Tetragonal InGdPtGe2 from first principles

InGdPtGe2 was modelled from MgLaPtGe2 (I-4m2; itself a constructed crystal) by replacing La by Gd, then replacing Mg by In.

How was it computed?
PBEsol: plane-wave DFT (our DFT code), gave the structure
HSE06: hybrid DFT (our DFT code), relaxed for itself
AM05+U: plane-wave DFT (VASP; U = 6 eV on Gd f), at the PBEsol geometry

Computing times, on virtual CPUs of a shared AMD EPYC server
Method | k-points | One run
PBEsol (our DFT code) | 9×9×9 | 74 s on 1 CPU
AM05+U (VASP) | 9×9×9 | not given
r2SCAN (our DFT code) | 9×9×9 | 1.7 min on 1 CPU
MS-PBEl (VASP) | 9×9×9 | not given
HSE06 (our DFT code) | 7×7×7 | 3.6 min on 8 CPUs
One run is the wall time to compute the 5-atom cell from scratch, at fixed geometry with those k-points, plus any analysis of its bands, orbitals and charges, which differs between methods.

A machine-learned potential finds that this structure, once disturbed, distorts and gains at least 96 meV per atom. PBEsol: Without U the 4f levels lie too near the Fermi level. HSE06: An open 4f shell can settle in one of several states, which need not be the lowest. AM05+U: An open 4f shell can settle in one of several states. HSE06 tends to make a metal's bands too wide and its moments too large, so a GGA is often nearer to measurement. The density of states is a broadened average over interpolated bands, and can be 20% or more from the value at the Fermi level itself. Bulk InGdPtGe2 was computed with parallel spins. At its relaxed geometry under PBEsol, the lower of two antiparallel starts ends within 15 meV per magnetic atom, so the true order is left open.

What does the calculation predict?
Formation energy (eV/atom): PBEsol gives −0.529, HSE06 gives −0.540
Spin moment per atom (μB): PBEsol gives 1.37, HSE06 gives 1.45, AM05+U gives 1.43
Volume per atom (Å³): PBEsol gives 19.76, HSE06 gives 20.15
Density of states at E_F (states/eV per atom): PBEsol gives 0.60, HSE06 gives 0.44, AM05+U gives 0.49

It has no band gap in PBEsol. It has none in HSE06 either.

What is known of its stability?
At 0 K, PBEsol finds almost no stiffness against one strain.

Where are the atoms?
The crystal is tetragonal (I-4m2). Its primitive cell in extended XYZ format, in Å:
5
Lattice="-4.0736 0 0 0 4.0736 0 2.0368 -2.0368 -5.9552" pbc="T T T"
In 0 2.037 -2.978
Ge -2.037 2.037 -1.236
Ge 0 0 -4.719
Gd 0 0 0
Pt -2.037 0 -2.978